Relaxed surfaces of Al7BN8 (Cm)

Miller indices refer to the conventional cell with roughly a = 9.8 Å, b = 6.1 Å, c = 7.2 Å, beta = 132.7°. A slab's termination, or an adsorbate's site, needn't be the most stable one. Unless it was free, the lattice is the bulk crystal's, which may come from another functional.

A (010) slab (28 Al, 4 B and 32 N atoms), relaxed in r2SCAN:
64
Lattice="7.1824 0 0 -0.5602 7.1768 0 0 0 26.1675" pbc="T T F"
N -0.368 6.113 6.974
Al 1.38 5.689 7.217
Al 5 5.751 7.247
N 3.141 6.27 7.283
N 4.977 4.233 8.291
N 1.599 4.268 8.439
Al 7.175 0.011 8.472
N 1.151 1.376 8.52
Al 3.335 3.578 8.603
B 3.474 6.862 8.582
N 5.34 0.338 8.663
Al 0.366 2.937 8.719
N 2.621 6.688 9.9
Al 2.187 1.152 9.999
Al 5.25 1.644 10.039
N 3.541 2.432 10.014
Al 5.661 4.626 9.999
Al 1.341 5.27 10.048
N -0.301 6.078 10.034
N 6.612 3.013 10.319
N 4.509 4.83 11.471
Al 3.672 6.481 11.528
N 5.465 0.654 11.578
N 1.184 1.444 11.624
B 0.368 2.887 11.617
Al 3.245 3.432 11.564
N 1.497 4.132 11.555
Al 6.608 7.136 11.551
N 6.58 3.038 12.997
Al 5.589 4.687 13.011
Al 5.241 1.667 13.083
N 3.567 2.475 13.117
Al 1.37 5.255 13.084
N -0.304 6.063 13.05
Al 2.278 1.099 13.157
N 2.709 6.626 13.171
N 4.495 5.032 14.544
N 5.368 0.544 14.612
Al 0.36 2.892 14.64
Al 3.297 3.548 14.617
N 1.594 4.242 14.589
B 3.679 6.475 14.55
Al 6.556 7.021 14.604
N 1.198 1.242 14.696
N 2.74 6.601 15.849
Al 5.213 1.681 16.12
N 3.57 2.49 16.134
Al 1.378 5.233 16.129
Al 2.349 1.038 16.168
Al 5.498 4.74 16.168
N -0.33 6.02 16.153
N 6.492 3.099 16.268
Al 3.678 6.525 17.448
N 1.468 3.926 17.504
B 0.163 3.274 17.585
N 4.462 4.965 17.647
Al -0.536 7.167 17.565
N 5.47 0.68 17.728
Al 3.304 3.599 17.695
N 1.666 0.645 17.877
Al 1.689 2.163 18.921
N -0.17 2.682 18.884
Al 5.251 2.101 18.951
N 3.503 2.525 19.194

A (001) slab (21 Al, 3 B and 24 N atoms), relaxed in r2SCAN with the first 24 atoms held:
48
Lattice="5.7546 0 0 -2.5311 5.168 0 0 0 28.1747" pbc="T T F"
N 5.172 0.364 10.646
N 0.89 3.034 10.625
B -0.492 3.896 10.642
Al 3.61 1.337 10.658
N -0.941 4.176 12.239
Al 5.732 0.014 12.362
N 3.069 1.675 12.383
Al 1.475 2.669 12.383
Al 2.822 0.073 13.273
N 0.244 1.612 13.282
Al 4.399 2.602 13.273
N 1.883 4.24 13.282
N 2.406 0.443 15.118
Al 0.718 1.361 15.061
N 3.884 2.812 15.118
Al 2.317 3.925 15.061
N 5.023 0.456 15.904
B 3.641 1.318 15.92
N 1.019 2.954 15.925
Al -0.543 3.928 15.936
N 3.191 1.599 17.517
Al 1.579 2.604 17.641
Al 5.608 0.091 17.662
N -1.084 4.266 17.661
N -1.01 4.219 7.074
N 3.147 1.626 7.238
Al 1.666 2.55 7.328
Al -2.488 5.141 7.299
Al 2.78 0.009 7.969
N 0.251 1.639 7.985
Al 4.438 2.668 7.969
N 1.862 4.222 7.985
Al 0.735 1.32 9.812
Al 2.362 3.928 9.812
N 2.282 0.191 9.869
N 4.056 3.035 9.869
Al 2.799 0.023 18.505
Al 4.434 2.644 18.505
N 0.264 1.648 18.561
N 1.859 4.206 18.561
N 2.228 0.243 20.39
Al 0.639 1.341 20.427
N 3.985 3.06 20.39
Al 2.3 4.004 20.427
B -0.403 3.841 20.734
Al 3.667 1.302 21.041
N 0.769 3.11 20.984
N 5.124 0.393 21.276

A (001) slab (14 Al, 2 B and 16 N atoms), relaxed in r2SCAN+rVV10 with the first 16 atoms held:
32
Lattice="5.7479 0 0 -2.5277 5.1622 0 0 0 22.8868" pbc="T T F"
N 2.279 0.221 9.837
Al 0.715 1.333 9.78
N 4.024 3.018 9.837
Al 2.337 3.934 9.78
N 5.165 0.363 10.643
N 0.889 3.031 10.621
B -0.492 3.892 10.638
Al 3.605 1.337 10.654
N -0.94 4.172 12.233
Al 5.726 0.014 12.357
N 3.064 1.674 12.377
Al 1.473 2.667 12.378
Al 2.817 0.074 13.267
N 0.243 1.61 13.276
Al 4.393 2.599 13.267
N 1.881 4.235 13.276
N -1.024 4.224 7.053
N 3.127 1.635 7.192
Al 1.645 2.559 7.292
Al -2.503 5.147 7.269
Al 2.761 0.026 7.944
Al 4.411 2.671 7.944
N 0.233 1.648 7.96
N 1.843 4.228 7.96
N 2.365 0.482 15.136
Al 0.68 1.422 15.143
N 3.827 2.826 15.136
Al 2.242 3.926 15.143
B 3.729 1.259 15.478
N 4.903 0.527 15.713
Al -0.484 3.888 15.783
N 0.974 2.978 15.994

A (010) slab (28 Al, 4 B and 32 N atoms), relaxed in r2SCAN+rVV10:
64
Lattice="7.1742 0 0 -0.5606 7.169 0 0 0 26.1537" pbc="T T F"
N -0.368 6.107 6.969
Al 1.379 5.684 7.213
Al 4.995 5.741 7.239
N 3.14 6.262 7.278
N 4.975 4.222 8.284
N 1.596 4.264 8.434
Al 7.167 0.013 8.468
N 1.153 1.378 8.513
Al 3.33 3.567 8.595
B 3.471 6.856 8.578
N 5.334 0.342 8.66
Al 0.357 2.935 8.708
N 2.617 6.68 9.894
Al 2.183 1.151 9.995
Al 5.244 1.644 10.036
N 3.537 2.428 10.012
Al 5.653 4.621 9.995
Al 1.339 5.262 10.042
N -0.302 6.073 10.028
N 6.604 3.01 10.315
N 1.494 4.128 11.549
N 4.502 4.825 11.465
Al 3.665 6.474 11.522
Al 6.599 7.129 11.545
N 5.459 0.653 11.573
N 1.182 1.442 11.618
B 0.367 2.884 11.612
Al 3.24 3.428 11.559
N 6.572 3.034 12.99
Al 5.581 4.681 13.004
N -0.305 6.057 13.043
Al 2.275 1.097 13.15
Al 5.235 1.665 13.077
N 3.563 2.472 13.111
Al 1.368 5.25 13.076
N 2.705 6.619 13.164
N 4.489 5.027 14.536
B 3.674 6.469 14.542
N 5.361 0.543 14.604
Al 0.358 2.89 14.632
Al 3.293 3.544 14.609
N 1.591 4.238 14.58
Al 6.546 7.013 14.595
N 1.195 1.241 14.689
N 2.737 6.595 15.839
Al 5.207 1.678 16.112
N 3.566 2.488 16.126
Al 1.377 5.229 16.118
N -0.331 6.013 16.142
Al 2.346 1.037 16.158
Al 5.49 4.735 16.158
N 6.484 3.095 16.259
Al 3.664 6.52 17.445
N 1.467 3.926 17.493
B 0.164 3.272 17.576
N 4.46 4.962 17.64
Al -0.538 7.152 17.558
N 5.463 0.679 17.719
Al 3.3 3.597 17.686
N 1.668 0.637 17.87
Al 5.246 2.1 18.941
Al 1.688 2.156 18.915
N -0.167 2.677 18.875
N 3.499 2.522 19.184

A (001) slab (21 Al, 3 B and 24 N atoms), relaxed in r2SCAN+rVV10 with the first 24 atoms held:
48
Lattice="5.7479 0 0 -2.5277 5.1622 0 0 0 28.1599" pbc="T T F"
N 5.165 0.363 10.643
N 0.889 3.031 10.621
B -0.492 3.892 10.638
Al 3.605 1.337 10.654
N -0.94 4.172 12.233
Al 5.726 0.014 12.357
N 3.064 1.674 12.377
Al 1.473 2.667 12.378
Al 2.817 0.074 13.267
N 0.243 1.61 13.276
Al 4.393 2.599 13.267
N 1.881 4.235 13.276
N 2.403 0.443 15.11
Al 0.717 1.359 15.053
N 3.879 2.809 15.11
Al 2.315 3.921 15.053
N 5.016 0.456 15.894
B 3.636 1.317 15.911
N 1.017 2.951 15.916
Al -0.543 3.924 15.927
N 3.188 1.597 17.506
Al 1.577 2.602 17.63
Al 5.6 0.092 17.651
N -1.084 4.262 17.65
N -1.009 4.215 7.07
N 3.144 1.624 7.234
Al 1.662 2.549 7.322
Al -2.488 5.137 7.294
Al 2.775 0.01 7.968
N 0.25 1.638 7.985
Al 4.432 2.666 7.968
N 1.859 4.217 7.985
Al 0.733 1.319 9.809
Al 2.358 3.924 9.809
N 2.279 0.191 9.866
N 4.051 3.032 9.866
Al 2.795 0.024 18.494
Al 4.427 2.641 18.494
N 0.263 1.647 18.55
N 1.857 4.202 18.55
N 2.225 0.243 20.376
Al 0.638 1.34 20.415
N 3.98 3.057 20.376
Al 2.297 4 20.415
B -0.403 3.837 20.722
Al 3.66 1.302 21.031
N 0.769 3.106 20.973
N 5.118 0.393 21.266
